Relaxed surfaces of ZnBeTe2 (P-4m2)

Miller indices refer to the conventional cell with roughly a = 4.2 Å, c = 5.9 Å. A slab's termination, or an adsorbate's site, needn't be the most stable one. Unless it was free, the lattice is the bulk crystal's, which may come from another functional.

A (112) slab (5 Be, 10 Te and 5 Zn atoms), relaxed in r2SCAN:
20
Lattice="5.8724 0 0 0 8.3404 0 0 0 22.7698" pbc="T T F"
Te 4.515 2 6.957
Te 4.281 6.411 7.178
Zn 5.545 4.235 7.689
Be 5.559 0.007 7.758
Zn 3.101 2.141 9.178
Te 1.574 8.317 9.226
Be 3.021 6.308 9.284
Te 1.587 4.3 9.398
Te 4.484 6.239 11.321
Zn 0.087 0.071 11.385
Te 4.484 2.243 11.449
Be 0.104 4.241 11.385
Te 1.587 4.182 13.372
Te 1.574 0.165 13.544
Be 3.021 2.175 13.486
Zn 3.101 6.342 13.592
Be 5.559 0.135 15.012
Zn 5.545 4.248 15.081
Te 4.281 2.071 15.592
Te 4.515 6.483 15.813

A (112) slab with CO added as an adsorbate (10 Be, 1 C, 1 O, 20 Te and 10 Zn atoms), relaxed in r2SCAN with the first 22 atoms held:
42
Lattice="5.8724 8.3404 0 -5.8724 8.3404 0 0 0 22.7698" pbc="T T F"
Te -1.357 2 5.707
Te -1.357 10.34 5.707
Te -1.591 6.411 5.928
Te 4.281 6.411 5.928
Zn -0.328 4.235 6.439
Zn -0.328 12.575 6.439
Be -0.313 8.348 6.508
Be 5.559 8.348 6.508
Zn -2.771 10.481 7.928
Zn 3.101 10.481 7.928
Be -2.852 6.308 8.034
Be 3.021 6.308 8.034
Te -4.298 8.317 7.976
Te 1.574 8.317 7.976
Te 1.587 4.3 8.148
Te 1.587 12.641 8.148
Be 0.104 4.241 10.135
Te -1.389 6.239 10.071
Zn -5.786 8.411 10.135
Zn 0.087 8.411 10.135
Be 0.104 12.582 10.135
Te -1.389 14.58 10.071
Te -1.387 2.245 10.2
Te -1.386 10.586 10.201
Te 1.587 4.184 12.134
Te 1.582 12.52 12.133
Be -2.836 10.515 12.242
Be 3.023 10.506 12.237
Zn -2.769 6.341 12.334
Zn 3.092 6.358 12.333
Te -4.288 8.509 12.291
Te 1.567 8.512 12.273
Zn -0.327 4.252 13.848
Be 5.57 8.48 13.754
Zn -0.338 12.598 13.845
Be -0.1 8.507 14.068
Te 4.289 10.408 14.347
Te -1.609 10.432 14.364
Te -1.398 6.465 14.569
Te 4.508 6.502 14.558
C 0.821 8.589 15.541
O 1.35 8.622 16.538

A (112) slab with CO added as an adsorbate (10 Be, 1 C, 1 O, 20 Te and 10 Zn atoms), relaxed in r2SCAN with the first 22 atoms held:
42
Lattice="5.8724 8.3404 0 -5.8724 8.3404 0 0 0 22.7698" pbc="T T F"
Te -1.357 2 5.707
Te -1.357 10.34 5.707
Te -1.591 6.411 5.928
Te 4.281 6.411 5.928
Zn -0.328 4.235 6.439
Zn -0.328 12.575 6.439
Be -0.313 8.348 6.508
Be 5.559 8.348 6.508
Zn -2.771 10.481 7.928
Zn 3.101 10.481 7.928
Be -2.852 6.308 8.034
Be 3.021 6.308 8.034
Te -4.298 8.317 7.976
Te 1.574 8.317 7.976
Te 1.587 4.3 8.148
Te 1.587 12.641 8.148
Be 0.104 4.241 10.135
Te -1.389 6.239 10.071
Zn -5.786 8.411 10.135
Zn 0.087 8.411 10.135
Be 0.104 12.582 10.135
Te -1.389 14.58 10.071
Te -1.386 2.245 10.199
Te -1.388 10.584 10.2
Te 1.566 4.177 12.119
Te 1.588 12.52 12.126
Be -2.857 10.524 12.23
Be 3.039 10.526 12.241
Zn -2.765 6.332 12.338
Zn 3.079 6.329 12.325
Te -4.296 8.5 12.297
Te 1.579 8.514 12.298
Be -0.307 8.468 13.769
Be 5.556 8.472 13.763
Zn -0.331 12.585 13.827
Zn -0.103 4.219 14.097
Te -1.594 10.408 14.345
Te 4.299 10.417 14.343
Te -1.354 6.475 14.548
Te 4.498 6.477 14.552
C 1.093 4.145 15.859
O 1.524 4.172 16.898

A (112) slab (10 Be, 20 Te and 10 Zn atoms), relaxed in r2SCAN with the first 22 atoms held:
40
Lattice="5.8724 8.3404 0 -5.8724 8.3404 0 0 0 22.7698" pbc="T T F"
Te -1.357 2 5.707
Te -1.357 10.34 5.707
Te -1.591 6.411 5.928
Te 4.281 6.411 5.928
Zn -0.328 4.235 6.439
Zn -0.328 12.575 6.439
Be -0.313 8.348 6.508
Be 5.559 8.348 6.508
Zn -2.771 10.481 7.928
Zn 3.101 10.481 7.928
Be -2.852 6.308 8.034
Be 3.021 6.308 8.034
Te -4.298 8.317 7.976
Te 1.574 8.317 7.976
Te 1.587 4.3 8.148
Te 1.587 12.641 8.148
Be 0.104 4.241 10.135
Te -1.389 6.239 10.071
Zn -5.786 8.411 10.135
Zn 0.087 8.411 10.135
Be 0.104 12.582 10.135
Te -1.389 14.58 10.071
Te -1.389 2.244 10.202
Te -1.389 10.585 10.202
Te 1.584 4.182 12.127
Te 1.585 12.521 12.128
Be -2.849 10.517 12.243
Be 3.024 10.516 12.243
Zn -2.778 6.342 12.337
Zn 3.093 6.344 12.339
Te -4.297 8.509 12.292
Te 1.573 8.508 12.293
Zn -0.331 4.248 13.839
Be -0.312 8.477 13.763
Be 5.562 8.476 13.762
Zn -0.334 12.589 13.836
Te -1.589 10.409 14.354
Te 4.283 10.409 14.354
Te -1.365 6.487 14.558
Te 4.508 6.488 14.56

A (112) slab (10 Be, 20 Te and 10 Zn atoms), relaxed in HSE06+D4 with the first 22 atoms held:
40
Lattice="5.8724 8.3404 0 -5.8724 8.3404 0 0 0 22.7698" pbc="T T F"
Te -1.357 2 5.707
Te -1.357 10.34 5.707
Te -1.591 6.411 5.928
Te 4.281 6.411 5.928
Zn -0.328 4.235 6.439
Zn -0.328 12.575 6.439
Be -0.313 8.348 6.508
Be 5.559 8.348 6.508
Zn -2.771 10.481 7.928
Zn 3.101 10.481 7.928
Be -2.852 6.308 8.034
Be 3.021 6.308 8.034
Te -4.298 8.317 7.976
Te 1.574 8.317 7.976
Te 1.587 4.3 8.148
Te 1.587 12.641 8.148
Be 0.104 4.241 10.135
Te -1.389 6.239 10.071
Zn -5.786 8.411 10.135
Zn 0.087 8.411 10.135
Be 0.104 12.582 10.135
Te -1.389 14.58 10.071
Te -1.375 2.259 10.182
Te -1.375 10.6 10.182
Te 1.601 4.182 12.071
Te 1.601 12.523 12.071
Be -2.839 10.536 12.175
Be 3.034 10.536 12.175
Zn -2.792 6.36 12.305
Zn 3.08 6.36 12.305
Te -4.275 8.543 12.256
Te 1.597 8.543 12.256
Be -0.301 8.508 13.679
Be 5.572 8.508 13.679
Zn -0.329 4.265 13.76
Zn -0.329 12.606 13.76
Te -1.59 10.42 14.262
Te 4.283 10.42 14.262
Te -1.328 6.525 14.483
Te 4.544 6.525 14.483

A (112) slab with CO added as an adsorbate (10 Be, 1 C, 1 O, 20 Te and 10 Zn atoms), relaxed in HSE06+D4 with the first 22 atoms held:
42
Lattice="5.8724 8.3404 0 -5.8724 8.3404 0 0 0 22.7698" pbc="T T F"
Te -1.357 2 5.707
Te -1.357 10.34 5.707
Te -1.591 6.411 5.928
Te 4.281 6.411 5.928
Zn -0.328 4.235 6.439
Zn -0.328 12.575 6.439
Be -0.313 8.348 6.508
Be 5.559 8.348 6.508
Zn -2.771 10.481 7.928
Zn 3.101 10.481 7.928
Be -2.852 6.308 8.034
Be 3.021 6.308 8.034
Te -4.298 8.317 7.976
Te 1.574 8.317 7.976
Te 1.587 4.3 8.148
Te 1.587 12.641 8.148
Be 0.104 4.241 10.135
Te -1.389 6.239 10.071
Zn -5.786 8.411 10.135
Zn 0.087 8.411 10.135
Be 0.104 12.582 10.135
Te -1.389 14.58 10.071
Te -1.374 2.26 10.183
Te -1.374 10.601 10.184
Te 1.604 4.186 12.08
Te 1.598 12.521 12.08
Te 1.587 8.545 12.233
Be -2.829 10.533 12.179
Be 3.03 10.525 12.171
Zn -2.782 6.358 12.304
Zn 3.077 6.376 12.3
Te -4.268 8.541 12.256
Be 5.581 8.514 13.677
Zn -0.309 4.267 13.789
Zn -0.325 12.61 13.784
Be -0.097 8.54 13.983
Te -1.605 10.437 14.273
Te 4.287 10.421 14.255
Te -1.358 6.502 14.497
Te 4.545 6.537 14.483
C 0.862 8.624 15.443
O 1.443 8.651 16.402
